Relaxed structures: PbFI on SnS2

In the stack, the two sheets are strained by up to about 3% to share a cell.

The stack (F20I20Pb20S30Sn15), relaxed in r2SCAN+rVV10:
105
Lattice="13.1894 0 0 -0.2534 13.1869 0 0 0 26.6387" pbc="T T F"
S 7.616 0.287 7
S 4.079 1.171 6.996
S 0.547 2.052 6.997
S 10.205 2.93 6.994
S 6.669 3.811 6.995
S 3.135 4.688 7
S 12.791 5.564 6.999
S 9.253 6.448 6.999
S 5.72 7.328 7.002
S 2.189 8.206 7
S 11.842 9.088 7.001
S 8.309 9.965 7.005
S 4.778 10.84 7.003
S 1.24 11.72 7.002
S 10.895 12.598 7.004
Sn 0.001 0.002 8.464
Sn 9.655 0.88 8.463
Sn 6.12 1.76 8.461
Sn 2.586 2.638 8.464
Sn 12.243 3.517 8.464
Sn 8.709 4.395 8.463
Sn 5.175 5.273 8.464
Sn 1.641 6.151 8.466
Sn 11.295 7.032 8.465
Sn 7.761 7.911 8.468
Sn 4.228 8.791 8.47
Sn 0.693 9.67 8.47
Sn 10.349 10.549 8.472
Sn 6.816 11.429 8.472
Sn 3.281 12.31 8.467
S 2.038 0.595 9.926
S 11.699 1.473 9.918
S 8.168 2.348 9.919
S 4.639 3.22 9.925
S 1.1 4.098 9.936
S 10.744 4.982 9.938
S 7.205 5.858 9.934
S 3.67 6.735 9.931
S 0.139 7.615 9.931
S 9.802 8.493 9.933
S 6.272 9.374 9.94
S 2.735 10.259 9.943
S 12.391 11.138 9.943
S 8.855 12.018 9.944
S 5.316 12.903 9.937
I 11.505 0.82 13.533
I 7.515 2.146 13.532
I 3.533 3.47 13.519
I 12.749 4.788 13.509
I 8.776 6.106 13.509
I 4.797 7.427 13.515
I 0.81 8.749 13.516
I 10.014 10.065 13.511
I 6.032 11.376 13.511
I 2.05 12.688 13.521
Pb 4.915 0.828 15.124
Pb 0.933 2.149 15.125
Pb 10.139 3.469 15.125
Pb 6.156 4.787 15.124
Pb 2.174 6.105 15.123
Pb 11.38 7.424 15.122
Pb 7.397 8.743 15.122
Pb 3.415 10.062 15.122
Pb 12.624 11.379 15.122
Pb 8.643 12.696 15.123
F 0.311 0.17 16.579
F 6.903 0.169 16.574
F 2.922 1.489 16.573
F 9.517 1.489 16.579
F 5.534 2.808 16.579
F 12.129 2.808 16.572
F 1.552 4.126 16.578
F 8.148 4.127 16.572
F 4.166 5.445 16.572
F 10.76 5.444 16.578
F 0.184 6.763 16.572
F 6.778 6.762 16.579
F 2.796 8.081 16.579
F 9.392 8.082 16.573
F 5.41 9.4 16.574
F 12.003 9.401 16.579
F 1.427 10.719 16.575
F 8.021 10.72 16.579
F 4.04 12.038 16.579
F 10.633 12.037 16.574
Pb 11.508 0.829 18.029
Pb 7.526 2.147 18.029
Pb 3.544 3.466 18.03
Pb 12.751 4.786 18.03
Pb 8.769 6.105 18.03
Pb 4.787 7.424 18.029
Pb 0.805 8.742 18.029
Pb 10.012 10.06 18.029
Pb 6.03 11.379 18.029
Pb 2.047 12.697 18.029
I 4.914 0.83 19.64
I 0.932 2.148 19.64
I 10.139 3.467 19.64
I 6.157 4.785 19.64
I 2.175 6.104 19.64
I 11.382 7.423 19.64
I 7.4 8.741 19.64
I 3.418 10.06 19.64
I 12.625 11.379 19.64
I 8.643 12.698 19.64
